Relaxed point defects in Rb2ZnF4 (I4/mmm)

Each is one defect in a periodic cell, named by the atoms that it adds and removes. Nearby atoms may have rearranged, and its site needn't be the most stable one. Unless it was free, the lattice is the bulk crystal's, which may come from another functional.

Ba in place of one Rb atom (BaF36Rb17Zn9, charge +1), loosely relaxed in r2SCAN:
63
Lattice="-6.1974 -6.1974 -6.838 -6.1974 6.1974 -6.838 6.1974 -6.1974 -6.838" pbc="T T T"
Rb -2.048 -10.344 -15.686
Rb -2.036 -6.195 -15.714
F -4.25 -4.246 -15.71
Rb -2.052 -2.053 -15.688
Rb -10.342 -2.05 -15.686
Rb -6.198 -2.038 -15.713
Ba -6.189 -6.183 -15.586
F -2.086 -8.252 -13.718
F -4.194 -6.199 -13.711
F -6.197 -4.197 -13.709
Zn -4.123 -4.124 -13.666
F -2.086 -4.144 -13.717
F -8.251 -2.088 -13.717
F -4.142 -2.088 -13.717
F 0.001 -10.342 -13.634
F 0.001 -2.054 -13.634
F -10.341 -0.001 -13.633
F -2.053 -0.001 -13.635
Zn 0.001 -0.001 -13.627
Rb -2.091 -10.301 -11.686
F 0.003 -8.258 -11.69
Rb -2.071 -6.201 -11.681
F -4.134 -4.143 -11.669
F 0.001 -4.148 -11.69
Rb -10.3 -2.094 -11.689
Rb -6.196 -2.075 -11.682
Rb -2.092 -2.096 -11.689
F -8.25 -0.004 -11.691
F -4.138 -0.005 -11.689
Rb -6.195 -6.198 -11.602
F -0.003 -0.007 -11.511
Rb -0.001 -4.167 -8.874
F -1.945 -1.939 -8.87
F 1.947 -1.946 -8.871
Rb -4.167 0 -8.874
F -1.947 1.945 -8.869
F -2.09 -6.194 -8.849
F 2.088 -6.194 -8.847
Rb -4.15 -4.149 -8.849
F -6.199 -2.085 -8.849
F -6.198 2.093 -8.848
F 0 -6.198 -6.857
F -2.054 -4.111 -6.88
F 2.054 -4.112 -6.879
F -4.111 -2.055 -6.88
F 0 -2.002 -6.875
F -6.198 0 -6.858
F -2.002 -0.001 -6.873
F -4.111 2.052 -6.879
Zn -2.064 -6.199 -6.848
Zn 2.065 -6.199 -6.847
Zn -6.197 -2.065 -6.848
Zn -2.075 -2.076 -6.826
Zn 2.076 -2.076 -6.827
Zn -6.197 2.064 -6.848
Zn -2.074 2.074 -6.826
Rb -4.103 -4.107 -4.844
Rb 0 -4.127 -4.842
F -2.057 -2.064 -4.83
F 2.057 -2.061 -4.832
Rb -4.124 -0.004 -4.842
F -2.058 2.054 -4.829
F -0.002 0 -1.972
